Relaxed structures from a DFT study of an N vacancy near the interface of Si4O5N2 on Si(001)

They can include metastable forms and reference structures, such as a clean host or a free molecule. Learned potentials proposed many of the starting structures, and made any amorphous part.

A periodic cell (H12N43O108Si308, net moment 1 μB), relaxed in HSE06:
471
Lattice="11.5491 11.5491 0 -11.5491 11.5491 0 -0.5436 -0.5228 28.8671" pbc="T T T"
O -0.629 7.276 0.166
O -0.636 18.825 0.16
O -11.159 11.345 0.328
O -8.249 11.307 0.342
O 0.389 11.345 0.327
O 3.3 11.313 0.348
Si -1.252 11.412 0.521
Si 10.299 11.416 0.52
Si 2.212 3.539 0.627
Si -2.248 3.827 0.572
O 5.13 6.022 0.6
Si -6.607 11.242 0.623
Si 4.941 11.244 0.635
Si -2.251 15.371 0.566
O 5.15 17.574 0.613
Si -6.978 7.532 0.677
Si 4.569 7.536 0.672
Si 2.186 15.107 0.65
Si -6.371 14.822 0.789
Si 5.175 14.835 0.832
Si -2.07 7.438 1.004
Si 2.272 7.581 1.038
Si -2.077 18.989 0.998
Si 2.272 19.126 1.041
Si -9.705 11.342 1.137
Si 1.841 11.345 1.139
Si -1.984 13.331 1.829
Si 9.567 13.334 1.829
O -5.993 8.07 1.856
O 5.557 8.065 1.853
Si 1.807 5.506 2.022
Si -1.993 9.568 1.974
Si 9.554 9.569 1.97
Si -6.096 16.767 2.03
Si 1.79 17.063 2.039
Si -6.065 13.008 2.122
Si 5.481 13.005 2.139
Si 5.465 16.781 2.052
Si -2.165 5.506 2.229
Si -9.699 13.374 2.232
Si 1.839 13.376 2.237
Si -2.178 17.055 2.222
Si -6.014 9.661 2.294
Si 5.534 9.655 2.298
Si 1.815 9.417 2.397
Si 1.816 20.965 2.396
Si -3.97 13.265 3.263
Si 7.582 13.266 3.269
Si -0.184 1.858 3.417
Si -0.139 5.547 3.426
Si -4.155 5.595 3.423
Si -3.932 9.644 3.396
Si 7.617 9.643 3.396
Si -0.191 13.404 3.422
Si -4.168 17.139 3.411
Si -0.156 17.1 3.432
Si 3.648 5.551 3.513
Si -0.211 9.448 3.529
Si 3.644 17.104 3.518
Si -0.212 20.998 3.526
Si -7.843 13.269 3.631
Si 3.697 13.27 3.637
Si -7.859 9.562 3.748
Si 3.69 9.56 3.75
Si -4.05 7.602 4.71
Si 7.494 7.597 4.705
Si -4.054 15.191 4.737
Si 7.498 15.192 4.742
Si -0.19 7.487 4.816
Si -0.185 11.444 4.792
Si 11.366 11.446 4.787
Si -3.969 11.479 4.82
Si 7.582 11.478 4.822
Si -0.197 19.039 4.818
Si -0.168 3.698 4.866
Si 3.699 7.506 4.88
Si -7.848 15.227 4.921
Si -0.173 15.248 4.868
Si 3.7 15.23 4.925
Si 3.697 19.058 4.882
Si -7.905 11.446 5.055
Si 3.642 11.445 5.058
Si -2.14 7.525 6.138
Si -2.147 19.074 6.138
Si -2.133 3.695 6.166
Si 1.749 3.679 6.241
Si 1.737 7.529 6.191
Si -5.908 7.55 6.19
Si 5.64 7.552 6.189
Si -5.891 11.422 6.226
Si -2.074 11.442 6.194
Si 5.659 11.425 6.226
Si 9.477 11.441 6.194
Si -5.904 15.217 6.221
Si -2.138 15.244 6.166
Si 1.746 15.229 6.242
Si 5.645 15.218 6.222
Si 1.733 19.079 6.191
Si -9.88 11.433 6.256
Si 1.668 11.432 6.26
Si -2.128 5.625 7.544
Si -2.104 9.476 7.508
Si 1.712 9.471 7.539
Si 9.443 9.475 7.509
Si -2.131 17.174 7.544
Si 1.709 21.022 7.537
Si 1.724 1.778 7.617
Si -5.9 5.623 7.559
Si 1.748 5.625 7.582
Si -5.931 9.477 7.556
Si 5.619 9.48 7.556
Si -5.924 13.312 7.597
Si -2.097 13.339 7.575
Si 1.724 13.327 7.617
Si 5.627 13.314 7.6
Si 9.454 13.339 7.574
Si -5.9 17.173 7.557
Si 1.745 17.175 7.583
Si -0.193 5.631 8.926
Si 3.7 5.633 8.919
Si -7.901 9.494 8.873
Si -4.007 9.486 8.912
Si -0.192 9.488 8.901
Si 3.652 9.497 8.876
Si 7.541 9.492 8.913
Si -7.87 13.301 8.924
Si -4.014 13.305 8.946
Si 3.679 13.302 8.925
Si 7.538 13.309 8.949
Si -0.196 17.18 8.927
Si 3.699 17.181 8.919
Si -0.192 21.034 8.902
Si -0.186 1.779 8.96
Si -4.012 5.628 8.953
Si -0.186 13.329 8.96
Si -4.015 17.179 8.952
Si -0.176 -0.161 10.311
Si -4.022 3.682 10.283
Si -0.173 3.697 10.295
Si -7.89 7.596 10.257
Si -4.014 7.58 10.284
Si -0.175 7.59 10.267
Si 3.664 7.598 10.258
Si 7.535 7.585 10.283
Si -7.89 11.38 10.286
Si -4.023 11.386 10.322
Si -0.173 11.39 10.312
Si 3.661 11.384 10.29
Si 7.527 11.392 10.326
Si -7.865 15.226 10.262
Si -4.027 15.229 10.275
Si -0.173 15.246 10.296
Si 3.686 15.227 10.264
Si -0.174 19.137 10.271
Si -2.105 3.647 11.624
Si 1.771 3.663 11.636
Si -2.081 7.605 11.63
Si 1.744 7.569 11.647
Si -5.966 7.663 11.608
Si 5.588 7.665 11.613
Si -5.951 15.235 11.626
Si -2.112 15.193 11.614
Si 1.773 15.212 11.638
Si 5.6 15.238 11.629
Si -2.083 19.163 11.63
Si -9.789 11.379 11.685
Si -5.983 11.388 11.661
Si -2.09 11.394 11.684
Si 1.762 11.387 11.69
Si 5.569 11.397 11.667
Si 9.46 11.402 11.689
Si 1.744 19.106 11.655
Si -6.012 5.699 12.845
Si 5.541 5.696 12.844
Si -2.065 17.164 12.832
Si -2.058 5.616 12.85
Si 1.748 5.6 12.952
Si -5.985 13.309 13.013
Si 5.57 13.318 13.023
Si 1.754 17.137 12.97
Si -2.095 1.768 13.069
Si 1.745 1.756 13.057
Si -9.75 9.46 13.075
Si -5.933 9.525 13.111
Si -2.094 9.493 13.075
Si 1.803 9.468 13.077
Si 5.62 9.532 13.115
Si 9.453 9.504 13.079
Si -2.104 13.311 13.055
Si 1.747 13.314 13.066
Si -4.032 5.782 14.033
Si -4.026 17.321 14.033
Si -0.222 16.98 14.249
Si -0.204 5.443 14.264
Si 3.684 5.689 14.287
Si 3.698 17.229 14.311
Si -0.146 9.418 14.402
Si -4.069 13.275 14.376
Si -0.187 13.267 14.445
Si 7.487 13.295 14.388
Si -7.877 13.358 14.427
Si 3.678 13.375 14.439
Si -0.148 20.974 14.404
Si -0.171 1.717 14.459
Si -7.842 9.453 14.52
Si 3.712 9.471 14.524
Si -3.988 9.628 14.507
Si 7.562 9.643 14.517
Si -4.21 3.883 15.296
Si -4.22 15.408 15.283
Si -0.12 7.366 15.546
Si -0.133 18.908 15.518
Si -4.018 7.55 15.578
Si 7.529 7.553 15.566
Si 3.585 3.819 15.706
Si -11.704 11.316 15.825
Si -0.181 11.317 15.805
Si -7.812 11.44 15.806
Si 3.738 11.461 15.817
Si 3.612 15.371 15.752
Si -0.248 3.623 15.861
Si -7.812 7.474 15.879
Si 3.734 7.479 15.861
Si -0.293 15.164 15.851
Si -3.931 11.534 16.05
Si 7.635 11.561 16.065
Si -5.965 16.016 16.733
Si -2.469 3.887 16.762
Si -2.07 7.102 16.782
Si -2.523 15.406 16.793
Si 5.627 16.019 16.806
Si -2.076 18.633 16.762
Si 5.781 6.81 16.922
Si 1.699 6.877 16.938
Si 1.676 18.422 16.915
Si -5.755 6.824 16.964
Si 1.747 11.75 17.02
H -9.801 13.243 17.035
H 1.723 13.249 17.006
Si 1.734 4.365 17.097
Si -9.773 11.745 17.051
Si 1.69 15.921 17.059
Si -5.976 11.493 17.3
Si 5.583 11.534 17.315
N -2.244 5.453 17.437
N -2.279 16.988 17.418
Si -1.872 11.531 17.462
Si 9.712 11.545 17.484
O -3.239 2.768 17.77
O -3.318 14.342 17.848
O 1.392 7.845 18.237
O -6.215 10.124 18.239
O 5.363 10.145 18.218
O 1.33 19.376 18.215
O -5.618 15.522 18.283
O 6.053 15.52 18.346
N -1.817 7.681 18.418
N -5.955 12.888 18.375
N 5.644 12.922 18.424
N -1.811 19.207 18.394
O -1.22 1.141 18.532
O -5.225 7.046 18.509
O 6.289 6.977 18.48
O -2.09 10.278 18.468
O 9.459 10.273 18.46
O -1.313 12.693 18.51
O 1.97 15.268 18.548
O 2.084 3.693 18.574
Si -4.764 14.186 18.605
Si 6.907 14.163 18.599
Si -1.87 17.585 18.946
Si -1.837 6.056 18.965
Si -2.179 8.989 19.436
Si -9.682 11.492 19.401
Si 1.837 11.521 19.358
Si -2.191 20.513 19.401
O -0.405 5.486 19.478
O -8.169 8.638 19.508
O -0.443 17.018 19.461
O 3.422 8.698 19.563
Si -7.141 9.888 19.573
Si 4.424 9.976 19.556
N 3.555 11.479 19.608
Si 1.819 8.393 19.689
N -7.988 11.396 19.743
Si 1.778 19.912 19.664
Si -6.981 12.784 19.824
Si 4.535 12.902 19.788
Si -4.393 7.156 19.903
Si -4.427 18.635 19.869
Si -0.61 1.357 20.044
N 1.134 1.51 20
N 7.774 8.693 19.999
N -10.373 9.982 20.044
N 1.192 10.009 20.05
Si -0.708 12.88 20.025
N 1.023 13.052 19.951
Si 1.905 14.6 20.028
Si 2.047 3.052 20.073
N -3.049 6.009 20.145
N -3.766 8.787 20.058
O 7.422 13.871 20.093
N -3.078 17.508 20.126
O -4.42 14.029 20.17
N -7.888 14.071 20.603
N 3.465 14.087 20.575
O 1.38 7.124 20.688
O 1.34 18.655 20.67
O -1.207 20.6 20.737
Si 0.478 5.721 20.827
O -1.165 9.039 20.753
O -6.211 9.572 20.849
O 5.399 9.743 20.821
O 7.554 11.262 20.832
Si 0.424 17.264 20.814
O -1.355 2.517 20.901
H -5.39 6.899 20.944
H 6.12 6.864 20.915
O -0.96 11.541 20.885
O 10.651 11.571 20.893
O -1.47 14.031 20.877
O 1.401 4.325 20.968
O -4.42 11.403 21.011
O 1.299 15.855 20.964
Si -4.63 9.806 21.145
Si 7.002 9.762 21.075
Si -0.097 10.209 21.175
Si 7.053 12.756 21.23
Si -0.115 21.741 21.162
N 5.371 12.751 21.332
Si -4.847 12.969 21.363
Si -2.517 5.68 21.738
Si -2.543 17.221 21.729
N -0.775 5.885 22.037
N -0.81 17.45 22.028
H 2.919 12.067 22.085
Si 3.879 13.172 22.071
Si -6.921 14.087 22.114
O -2.89 4.177 22.195
O -2.911 15.732 22.215
Si -2.273 2.69 22.254
Si -2.353 14.221 22.251
O 8.007 13.235 22.44
O -3.653 13.285 22.449
H -6.684 15.511 22.465
O -3.439 6.715 22.576
O -4.268 9.287 22.648
O 7.302 9.276 22.602
O -3.468 18.258 22.56
O -11.047 10.336 22.658
O 0.535 10.392 22.666
Si -4.328 7.82 23.336
Si 7.214 7.827 23.321
O -5.909 7.412 23.381
O 5.629 7.441 23.372
O -7.575 13.394 23.442
O -1.426 13.955 23.545
O -1.373 2.443 23.563
O 3.953 13.597 23.644
Si -0.586 6.168 23.729
H 1.256 16.299 23.718
Si -0.6 17.722 23.72
H 1.203 4.684 23.756
O -0.746 7.746 24.095
Si -10.55 10.872 24.129
O -0.76 19.3 24.09
Si 1 10.898 24.163
O -9.037 11.451 24.245
N 0.856 5.454 24.31
O -8.318 8.073 24.342
O 3.226 8.09 24.344
H -4.466 15.943 24.335
N 0.845 17.01 24.305
H -4.469 4.372 24.352
O 2.503 11.502 24.365
O -1.909 5.541 24.45
O -1.915 17.096 24.45
O 0.06 0.542 24.609
O 0.038 12.102 24.628
Si -6.84 7.499 24.7
Si 4.705 7.518 24.697
Si -7.938 12.532 24.775
Si -1.055 1.656 24.935
N -3.723 7.745 24.936
Si 3.581 12.595 24.913
Si -1.089 13.209 24.933
N -3.73 19.31 24.922
N 0.881 9.487 25.123
N 0.882 21.03 25.117
N -4.433 4.948 25.18
N -4.438 16.515 25.165
Si -3.164 6.088 25.32
Si -3.17 17.653 25.312
O -6.938 6.017 25.385
O 4.609 6.034 25.379
Si -0.637 8.755 25.364
O -6.643 11.756 25.369
O 4.905 11.814 25.425
Si -0.639 20.305 25.36
Si -9.355 8.49 25.538
Si 2.192 8.494 25.546
O -1.761 9.903 25.472
O 9.787 9.907 25.469
O -2.35 12.455 25.614
O 9.221 12.459 25.602
N -6.177 8.605 25.839
N 5.369 8.624 25.834
O -0.541 2.77 25.975
Si 1.346 5.534 25.961
Si 7.05 8.838 26.045
N -4.283 10.54 26.038
N 7.268 10.558 26.042
O -8.463 13.513 25.968
O -0.575 14.33 25.968
Si 1.339 17.091 25.958
Si -4.498 8.822 26.053
O 3.041 13.51 26.13
Si -5.806 5.141 26.179
O 1.807 7.062 26.206
Si -5.809 16.699 26.167
O 1.803 18.616 26.21
Si -2.657 11.007 26.267
Si 8.899 11.017 26.264
O 2.47 4.443 26.366
O 2.471 16.017 26.387
Si -5.644 11.448 26.628
O -0.645 7.907 26.735
O -8.598 9.362 26.655
O 2.948 9.36 26.668
Si 5.917 11.466 26.662
O -0.649 19.462 26.733
N -6.444 15.22 26.77
N 5.097 15.225 26.807
N -2.668 6.162 26.941
Si -8.136 14.801 26.939
N -2.677 17.722 26.934
N 0.006 5.241 27.01
Si 3.401 14.843 27.014
N -0.005 16.796 26.998
Si -7.109 9.089 27.183
Si 4.444 9.098 27.187
Si -0.407 3.602 27.345
O -5.106 12.839 27.259
O 6.464 12.846 27.311
Si -0.409 15.157 27.339
O -5.241 6.023 27.43
Si -1.08 6.504 27.43
O -5.246 17.571 27.426
Si -1.088 18.058 27.424
O -4.099 8.373 27.567
O 7.444 8.38 27.557
N -6.469 10.535 27.875
N 5.085 10.537 27.89
O -2.335 11.013 27.86
O 9.221 11.024 27.856
Si -5.478 14.289 27.905
Si 6.064 14.298 27.943
Si -3.918 18.346 27.944
Si -3.91 6.79 27.95
O 0.694 2.817 28.213
O -7.189 7.893 28.247
O 4.371 7.894 28.244
O 0.71 14.385 28.2
O -1.684 3.582 28.3
O -1.668 15.139 28.319
O -4.133 3.42 28.513
H 1.216 7.294 28.546
O -4.118 14.944 28.477
H 1.215 18.836 28.549
N -8.364 14.488 28.661
N 3.179 14.543 28.729

A periodic cell (H12N43O108Si308, charge -1), relaxed in HSE06:
471
Lattice="11.5491 11.5491 0 -11.5491 11.5491 0 -0.5436 -0.5228 28.8671" pbc="T T T"
O -0.603 7.274 0.154
O -0.62 18.828 0.173
O -11.145 11.335 0.332
O 3.313 11.31 0.343
O 0.409 11.351 0.321
O -8.228 11.294 0.353
Si -1.233 11.434 0.489
Si 10.312 11.409 0.523
Si 2.235 3.522 0.589
Si -2.227 3.825 0.571
O 5.133 6.01 0.594
Si -6.588 11.223 0.65
Si 4.954 11.232 0.629
Si -2.239 15.377 0.581
O 5.156 17.561 0.625
Si -6.968 7.521 0.691
Si 4.579 7.527 0.666
Si 2.224 15.104 0.683
Si -6.364 14.805 0.766
Si 5.202 14.825 0.839
Si -2.041 7.435 0.998
Si 2.281 7.576 1.028
Si -2.065 18.987 1.003
Si -9.689 11.334 1.14
Si 1.858 11.343 1.137
Si 2.282 19.12 1.051
Si -1.97 13.333 1.828
Si 9.579 13.33 1.829
O -5.99 8.055 1.878
O 5.562 8.052 1.854
Si -1.983 9.576 1.948
Si 1.819 5.493 1.999
Si 9.561 9.566 1.975
Si -6.097 16.75 2.021
Si -6.056 13.006 2.125
Si 5.495 12.992 2.141
Si 5.476 16.772 2.064
Si 1.806 17.062 2.056
Si -2.152 5.505 2.227
Si -9.687 13.374 2.219
Si -2.177 17.058 2.234
Si -6.01 9.645 2.318
Si 5.54 9.644 2.295
Si 1.858 13.366 2.251
Si 1.821 9.411 2.389
Si 1.822 20.96 2.402
Si -3.961 13.265 3.263
Si 7.592 13.26 3.27
Si -0.172 1.856 3.412
Si -0.124 5.54 3.417
Si -4.142 5.594 3.424
Si -3.917 9.642 3.392
Si 7.62 9.638 3.398
Si -0.181 13.402 3.425
Si -4.172 17.135 3.412
Si -0.15 17.097 3.439
Si 3.648 5.542 3.504
Si -0.209 9.452 3.516
Si 3.656 17.101 3.533
Si -0.207 20.995 3.53
Si -7.84 13.269 3.628
Si 3.713 13.26 3.646
Si 3.693 9.553 3.745
Si -7.859 9.556 3.762
Si -4.043 7.602 4.71
Si 7.491 7.593 4.707
Si -4.053 15.19 4.74
Si 7.502 15.189 4.742
Si -0.188 7.487 4.804
Si -0.183 11.441 4.791
Si 11.368 11.445 4.788
Si -3.965 11.478 4.818
Si 7.585 11.473 4.824
Si -0.197 19.036 4.824
Si -0.163 3.696 4.863
Si 3.696 7.497 4.873
Si -7.85 15.225 4.92
Si -0.172 15.245 4.873
Si 3.701 15.223 4.931
Si 3.697 19.054 4.895
Si -7.91 11.449 5.055
Si 3.645 11.433 5.061
Si -2.135 7.525 6.136
Si -2.149 19.071 6.142
Si -2.13 3.694 6.166
Si 1.747 3.678 6.244
Si 1.734 7.528 6.186
Si 5.635 7.546 6.187
Si -5.905 7.555 6.191
Si -5.894 11.429 6.22
Si -2.073 11.443 6.194
Si 5.66 11.417 6.227
Si 9.478 11.437 6.196
Si -5.907 15.217 6.22
Si -2.138 15.245 6.171
Si 1.745 15.227 6.248
Si 5.647 15.217 6.223
Si 1.73 19.077 6.2
Si -9.883 11.433 6.261
Si 1.668 11.428 6.26
Si -2.131 5.625 7.543
Si -5.943 9.487 7.548
Si -2.108 9.477 7.509
Si 1.707 9.469 7.539
Si 9.437 9.471 7.515
Si 1.7 21.022 7.543
Si 1.717 1.778 7.622
Si -5.906 5.625 7.557
Si 1.742 5.626 7.582
Si 5.612 9.472 7.554
Si -5.932 13.315 7.598
Si -2.104 13.339 7.578
Si 1.716 13.324 7.62
Si 5.62 13.31 7.595
Si 9.451 13.336 7.575
Si -5.906 17.17 7.56
Si -2.136 17.173 7.551
Si 1.738 17.173 7.591
Si -4.021 5.635 8.947
Si -0.199 5.633 8.929
Si 3.693 5.63 8.922
Si -7.909 9.5 8.873
Si -4.024 9.507 8.899
Si -0.196 9.488 8.904
Si 3.647 9.493 8.875
Si 7.528 9.477 8.914
Si -7.878 13.303 8.928
Si -4.024 13.314 8.949
Si 3.673 13.301 8.923
Si 7.528 13.303 8.941
Si -0.203 17.181 8.938
Si 3.692 17.186 8.922
Si -0.201 21.032 8.913
Si -0.193 1.777 8.967
Si -0.195 13.33 8.965
Si -4.022 17.177 8.959
Si -0.186 -0.162 10.323
Si -4.039 3.681 10.265
Si -0.18 3.698 10.298
Si -7.906 7.604 10.259
Si -4.045 7.602 10.259
Si -0.183 7.592 10.273
Si 3.659 7.595 10.259
Si 7.52 7.575 10.297
Si -7.902 11.384 10.291
Si -4.044 11.4 10.325
Si -0.189 11.391 10.318
Si 3.65 11.382 10.287
Si 7.508 11.381 10.315
Si -7.874 15.227 10.27
Si -4.04 15.233 10.289
Si -0.189 15.246 10.305
Si 3.672 15.227 10.26
Si -0.188 19.137 10.288
Si -2.128 3.65 11.604
Si 1.761 3.662 11.647
Si -2.12 7.646 11.595
Si 5.571 7.643 11.631
Si -5.984 7.682 11.606
Si -5.965 15.234 11.642
Si -2.126 15.199 11.631
Si 1.76 15.215 11.639
Si 5.587 15.238 11.618
Si -2.101 19.154 11.648
Si 1.744 7.566 11.651
Si -9.795 11.384 11.698
Si -6.002 11.407 11.675
Si -2.113 11.414 11.684
Si 1.752 11.385 11.688
Si 5.556 11.387 11.665
Si 9.432 11.386 11.678
Si 1.734 19.12 11.669
Si -6.038 5.706 12.822
Si -2.124 5.653 12.777
Si 5.512 5.678 12.883
Si -2.091 17.162 12.866
Si -2.129 1.757 13.034
Si 1.748 5.599 12.963
Si -6.012 13.321 13.044
Si 5.555 13.316 13.01
Si 1.735 17.142 12.97
Si 1.746 1.76 13.075
Si -9.756 9.475 13.102
Si -5.954 9.543 13.12
Si -2.133 9.517 13.067
Si 1.792 9.468 13.076
Si 5.606 9.519 13.113
Si 9.437 9.497 13.09
Si -2.129 13.321 13.075
Si 1.732 13.313 13.061
Si -4.067 5.791 14.011
Si -4.056 17.292 14.078
Si -0.277 5.513 14.158
Si -0.231 16.993 14.268
Si 3.683 17.237 14.296
Si -0.213 1.701 14.408
Si 3.666 5.635 14.355
Si -0.178 9.446 14.373
Si -4.095 13.281 14.408
Si -0.197 13.275 14.447
Si 7.468 13.29 14.376
Si 3.665 13.372 14.428
Si -0.165 20.991 14.421
Si 3.704 9.452 14.525
Si 7.54 9.614 14.525
Si -4.017 9.657 14.523
Si -7.892 13.377 14.487
Si -7.845 9.495 14.554
Si -4.263 3.886 15.268
Si -4.266 15.393 15.356
Si -0.173 7.402 15.499
Si -0.144 18.924 15.542
Si 7.498 7.527 15.604
Si -4.063 7.56 15.553
Si -0.371 3.678 15.658
Si 3.588 15.375 15.73
Si -11.716 11.34 15.837
Si -0.195 11.323 15.798
Si 3.735 11.453 15.799
Si 3.543 3.796 15.855
Si -7.825 7.484 15.86
Si 3.716 7.464 15.876
Si -7.794 11.474 15.878
Si -0.304 15.168 15.859
Si 7.615 11.543 16.044
Si -3.965 11.558 16.097
Si -2.52 3.917 16.718
Si -2.117 7.127 16.745
Si -2.529 15.375 16.828
Si 5.593 16.016 16.79
Si -2.088 18.609 16.778
Si 1.485 4.413 16.944
Si -5.787 6.819 16.949
Si 1.638 6.907 16.888
Si -5.972 15.957 16.892
Si 1.683 18.451 16.929
H 1.717 1.733 16.979
Si 5.755 6.766 16.975
Si 1.748 11.744 16.992
H 1.727 13.245 16.98
Si 1.685 15.944 17.048
Si -9.783 11.789 17.066
Si 5.576 11.52 17.298
N -2.295 5.479 17.399
Si -5.976 11.555 17.446
N -2.265 16.962 17.438
Si 9.666 11.514 17.474
Si -1.879 11.559 17.462
O -3.258 2.798 17.748
O -3.26 14.297 17.899
O 1.354 7.865 18.203
O 5.371 10.126 18.199
O 1.429 19.417 18.236
O -6.266 10.17 18.329
O 6.023 15.508 18.326
O 1.117 3.752 18.375
N -1.902 7.716 18.377
O 9.435 10.219 18.424
N 5.648 12.908 18.405
O -5.475 15.507 18.412
N -1.798 19.179 18.405
O -5.272 7.024 18.498
O 6.287 6.966 18.521
O -2.143 10.321 18.477
O -1.245 12.706 18.493
O 2.012 15.293 18.528
O -1.369 1.106 18.551
N -5.873 12.874 18.572
Si 6.897 14.163 18.582
Si -4.671 14.13 18.749
Si -1.918 6.093 18.932
Si -1.843 17.562 18.961
Si 1.87 11.516 19.325
Si -2.228 9.012 19.417
Si -9.718 11.579 19.421
Si -2.183 20.486 19.403
O -0.482 5.621 19.45
O 3.407 8.694 19.526
Si 4.432 9.951 19.536
N -8.195 14.38 19.503
O -0.404 17.024 19.47
N 3.576 11.461 19.593
Si 1.774 3.122 19.737
Si 1.798 8.402 19.657
O -8.147 8.742 19.671
Si -7.172 10.049 19.697
Si 1.804 19.978 19.702
N -8.042 11.527 19.828
Si 4.552 12.882 19.777
Si -7.227 13.106 19.822
Si -4.449 7.131 19.895
N 1.114 13.062 19.898
Si -4.408 18.601 19.897
N 0.977 1.507 19.982
N 7.786 8.662 20.01
N -10.411 10.031 20.03
N 1.191 10.025 20.024
Si -0.601 12.919 19.983
Si 1.964 14.625 20.005
Si -0.725 1.318 20.05
N -3.11 5.987 20.128
N -3.801 8.741 20.053
O 7.394 13.858 20.081
N -3.047 17.479 20.149
O -4.185 13.919 20.282
N 3.517 14.102 20.557
O 1.342 7.167 20.671
O -1.2 9.101 20.725
O 1.356 18.693 20.682
O -1.2 20.573 20.736
O 1.308 4.365 20.833
Si 0.433 5.754 20.774
O 5.405 9.704 20.802
O 7.55 11.242 20.828
O -1.205 14.157 20.846
Si 0.473 17.285 20.815
O -1.456 2.498 20.893
H -5.452 6.902 20.938
O -6.178 9.786 20.949
O -4.07 11.304 20.948
O 10.546 11.54 20.928
O -0.896 11.613 20.877
O 1.37 15.884 20.948
H 6.155 6.824 20.955
Si 7.007 9.738 21.068
Si -0.097 10.239 21.148
Si -4.572 9.79 21.156
Si 7.042 12.737 21.221
Si -0.14 21.75 21.16
N 5.365 12.702 21.327
Si -4.341 12.812 21.505
Si -2.54 5.671 21.716
Si -2.494 17.196 21.745
N -0.807 5.893 22.014
Si -6.436 13.524 22.04
N -0.761 17.446 22.04
H 2.88 12.113 22.064
Si 3.887 13.176 22.056
H -6.221 14.992 22.128
O -2.924 4.18 22.212
O -2.79 15.685 22.24
Si -2.322 2.686 22.261
Si -2.011 14.271 22.267
O -3.08 13.097 22.475
O 7.955 13.235 22.452
O -3.452 6.699 22.573
O 7.313 9.249 22.597
O -3.436 18.212 22.585
O -4.232 9.273 22.666
O -11.062 10.331 22.661
O 0.538 10.397 22.65
Si -4.311 7.81 23.346
Si 7.242 7.801 23.318
O -5.893 7.412 23.4
O 5.659 7.409 23.373
O -7.302 13.143 23.391
O -1.408 2.428 23.56
O 3.976 13.586 23.635
O -1.077 14.101 23.575
H 1.297 4.778 23.67
Si -0.591 6.158 23.7
Si -0.556 17.722 23.73
H 1.248 16.252 23.762
O -0.754 7.739 24.07
Si -10.539 10.871 24.118
Si 1.043 10.873 24.145
O -0.722 19.297 24.104
O -9.022 11.435 24.226
H -4.465 4.378 24.349
N 0.855 5.448 24.284
O 3.256 8.063 24.335
O 2.552 11.469 24.346
H -4.442 15.947 24.327
N 0.886 17.01 24.322
O -8.289 8.083 24.365
O -1.892 5.528 24.456
O -1.87 17.094 24.466
O 0.073 0.544 24.604
Si -6.815 7.501 24.722
Si 4.734 7.495 24.693
O 0.116 12.079 24.671
Si -7.852 12.448 24.736
Si -1.053 1.648 24.923
N -3.696 7.735 24.944
Si 3.608 12.582 24.901
Si -0.975 13.227 24.939
N -3.703 19.302 24.922
N 0.913 9.453 25.092
N 0.907 21.037 25.13
N -4.42 4.942 25.185
N -4.4 16.506 25.166
Si -3.145 6.076 25.322
Si -0.615 8.742 25.337
Si -3.134 17.648 25.313
O -6.922 6.017 25.405
O 4.639 6.016 25.383
O -6.643 11.635 25.443
O 4.933 11.81 25.423
Si -0.609 20.305 25.371
Si 2.218 8.463 25.533
O -1.72 9.908 25.455
O 9.808 9.896 25.478
O -2.299 12.468 25.511
Si -9.328 8.5 25.556
O 9.233 12.446 25.608
N 5.391 8.609 25.829
Si 1.362 5.51 25.93
N -6.139 8.595 25.864
O -8.38 13.513 25.865
O -0.55 2.767 25.963
Si 7.071 8.826 26.041
N -4.233 10.535 26.05
N 7.286 10.546 26.045
Si 1.369 17.093 25.975
Si -4.456 8.816 26.062
O 3.063 13.5 26.121
O -0.531 14.296 26.051
Si -5.788 5.135 26.189
O 1.839 7.033 26.199
Si -2.608 11.037 26.22
Si -5.773 16.685 26.165
O 1.828 18.621 26.224
O 2.486 4.413 26.327
Si 8.917 11.006 26.267
O 2.491 16.008 26.406
O -0.624 7.894 26.711
O 2.966 9.335 26.658
O -8.564 9.36 26.678
Si -5.604 11.411 26.669
Si 5.937 11.455 26.662
O -0.622 19.463 26.747
N -6.409 15.207 26.761
N 5.117 15.215 26.813
N -2.647 6.145 26.943
Si -8.102 14.775 26.881
N -2.649 17.721 26.938
N 0.027 5.229 26.993
Si 3.422 14.827 27.018
N 0.027 16.799 27.022
Si -7.075 9.076 27.205
Si 4.462 9.082 27.179
Si -0.394 3.594 27.33
O -5.08 12.822 27.263
O 6.481 12.832 27.321
O -5.219 6.012 27.443
Si -1.055 6.494 27.416
Si -0.378 15.167 27.388
O -5.219 17.554 27.432
Si -1.063 18.06 27.436
O -4.058 8.364 27.575
O 7.46 8.37 27.556
O -2.275 11.088 27.817
N -6.417 10.501 27.924
N 5.097 10.525 27.885
O 9.234 11.013 27.862
Si -5.453 14.277 27.9
Si 6.087 14.288 27.945
Si -3.895 18.339 27.944
Si -3.883 6.778 27.952
O 0.709 2.793 28.183
O 4.394 7.883 28.241
O -1.651 3.585 28.315
O -7.17 7.872 28.26
O 0.726 14.387 28.254
O -1.642 15.181 28.36
O -4.105 3.412 28.501
H 1.235 7.294 28.533
O -4.093 14.931 28.472
N -8.345 14.456 28.613
H 1.229 18.828 28.557
N 3.204 14.527 28.735
